Relaxed point defects in AgHg2GaS4 (I-42m)

Each is one defect in a periodic cell, named by the atoms that it adds and removes. Nearby atoms may have rearranged, and its site needn't be the most stable one. Unless it was free, the lattice is the bulk crystal's, which may come from another functional.

One interstitial Co atom (Ag6CoGa6Hg12S24, atomic moments summing to 1.2 μB), loosely relaxed in r2SCAN:
49
Lattice="2.9203 -8.7608 -5.5644 2.9203 8.7608 -5.5644 8.7608 -2.9203 5.5644" pbc="T T T"
Ag 5.837 0.036 -11.007
Hg 5.683 -3.091 -8.312
Hg 8.581 -0.042 -8.306
S 4.455 4.482 -6.854
S 7.186 -4.477 -6.794
S 4.521 -1.307 -6.844
S 10.308 -1.268 -6.821
S 7.188 1.423 -6.767
Ga 5.854 -5.777 -5.47
Ag 2.917 -2.751 -5.503
Ag 8.643 -2.767 -5.542
Ga 5.835 0.049 -5.544
Ga 11.665 0.048 -5.513
Ga 5.772 5.813 -5.543
S 10.357 -4.338 -4.456
S 4.464 -4.414 -4.288
S 4.486 1.421 -4.291
S 10.272 1.413 -4.323
S 7.133 4.452 -4.283
S 7.055 -1.329 -4.203
S 12.997 -1.319 -4.246
S 4.405 7.098 -4.238
S 7.07 -7.117 -4.118
Hg 9.483 -6.515 -3.35
Hg 8.783 -0.054 -2.902
Hg 3.003 -0.043 -2.861
Hg 2.94 -5.832 -2.805
Hg 11.661 -2.945 -2.772
Hg 5.926 -3.149 -2.587
Hg 5.85 2.806 -2.617
S 7.693 -4.467 -1.489
S 10.238 4.534 -1.49
S 4.218 -1.673 -1.308
S 10.12 -1.549 -1.303
S 7.62 1.606 -1.197
S 10.202 -7.401 -1.064
S 1.737 1.449 -1.121
Ga 8.735 -2.977 -0.177
Ga 8.909 3.279 -0.203
Ag 5.911 -5.627 -0.129
Ag 11.643 0.022 -0.008
Ag 5.444 -0.083 0.195
Co 8.118 0.446 0.791
S 7.348 -1.571 1.038
S 10.001 1.7 1.053
S 10.052 -4.164 1.279
Hg 8.793 -5.876 2.717
Hg 5.665 -2.796 2.698
Hg 8.884 -0.237 3.113

One interstitial Co atom (Ag6CoGa6Hg12S24, charge +2, atomic moments summing to 2.7 μB), relaxed in r2SCAN:
49
Lattice="2.9203 -8.7608 -5.5644 2.9203 8.7608 -5.5644 8.7608 -2.9203 5.5644" pbc="T T T"
Hg 6.04 -2.904 -8.204
S 4.463 -1.398 -6.86
S 7.287 -4.552 -6.795
S 10.283 -1.231 -6.835
S 7.162 1.351 -6.838
S 4.495 4.5 -6.797
Ag 2.933 -8.668 -5.57
Ag 2.924 -2.952 -5.565
Ag 8.747 -2.827 -5.586
Ga 5.816 -0.011 -5.618
Ag 2.934 2.945 -5.556
Ag 8.73 2.898 -5.579
Ga 5.875 -5.858 -5.538
Ga 5.832 5.846 -5.527
S 7.217 -7.205 -4.291
S 4.518 -4.494 -4.321
S 10.319 -4.382 -4.307
S 7.059 -1.42 -4.314
S 13.072 -1.229 -4.318
S 4.43 1.278 -4.338
S 10.359 1.415 -4.287
S 7.196 4.472 -4.283
S 4.438 7.186 -4.31
Hg 8.785 -0.111 -3.139
Hg 11.949 -2.972 -2.967
Hg 8.76 -5.784 -2.864
Hg 5.698 2.895 -2.934
Hg 5.763 -8.701 -2.849
Hg 2.957 -5.753 -2.751
Hg 2.955 -0.154 -2.809
Hg 5.794 -3.003 -2.692
Hg 11.671 2.932 -2.693
Hg 8.521 5.8 -2.621
S 10.07 -7.34 -1.286
S 7.412 -4.33 -1.259
S 10.019 -1.546 -1.26
S 1.698 1.508 -1.271
S 7.555 1.558 -1.288
S 10.127 4.375 -1.266
S 4.294 -1.587 -1.205
Ga 8.755 -8.691 -0.009
Ga 8.768 -3.03 0.01
Ag 5.849 0.038 -0.023
Co 8.77 0.005 -0.011
Ga 8.764 3.055 0
S 10.109 -4.344 1.28
S 7.521 -1.536 1.259
S 9.98 1.559 1.274
Hg 8.742 -0.079 3.129

One interstitial Co atom (Ag6CoGa6Hg12S24, charge +4, atomic moments summing to 1 μB), relaxed in r2SCAN:
49
Lattice="2.9203 -8.7608 -5.5644 2.9203 8.7608 -5.5644 8.7608 -2.9203 5.5644" pbc="T T T"
Hg 6.298 -2.794 -7.983
S 4.458 -1.455 -6.882
S 10.225 -1.144 -6.814
S 7.153 1.362 -6.816
S 7.396 -4.623 -6.748
S 4.497 4.503 -6.749
Ga 5.796 -0.035 -5.658
Ag 2.959 -8.664 -5.576
Ag 8.767 -2.792 -5.568
Ga 5.885 -5.877 -5.53
Ag 8.758 2.845 -5.536
Ga 5.846 5.85 -5.479
S 4.319 1.21 -4.435
S 7.26 -7.219 -4.318
S 4.528 -4.494 -4.339
S 10.352 -4.367 -4.292
S 6.994 -1.45 -4.304
S 13.14 -1.175 -4.343
S 7.198 4.435 -4.263
S 4.435 7.2 -4.293
S 10.439 1.449 -4.235
Hg 8.698 0.001 -3.425
Hg 5.464 2.948 -3.163
Hg 12.174 -3.042 -3.117
Hg 5.731 -8.598 -2.892
Hg 8.729 -5.725 -2.912
Hg 2.973 -0.248 -2.795
Hg 2.984 -5.708 -2.715
Hg 5.768 -3.068 -2.641
Hg 11.712 2.994 -2.599
Hg 8.288 5.734 -2.448
S 10.028 -7.302 -1.316
S 9.878 -1.458 -1.254
S 1.74 1.489 -1.297
S 10.096 4.404 -1.259
S 7.398 -4.363 -1.236
S 4.312 -1.598 -1.164
S 7.613 1.455 -1.232
Ag 11.632 -0.007 -0.095
Ga 8.769 -8.68 -0.007
Ag 11.665 -5.899 0.001
Ga 8.769 -3.073 0.003
Ag 5.887 -0.003 0.009
Co 8.749 -0.01 -0.036
Ga 8.754 3.071 -0.006
S 7.63 -1.443 1.213
S 9.9 1.428 1.177
S 10.106 -4.365 1.279
Hg 8.781 -0.017 3.335
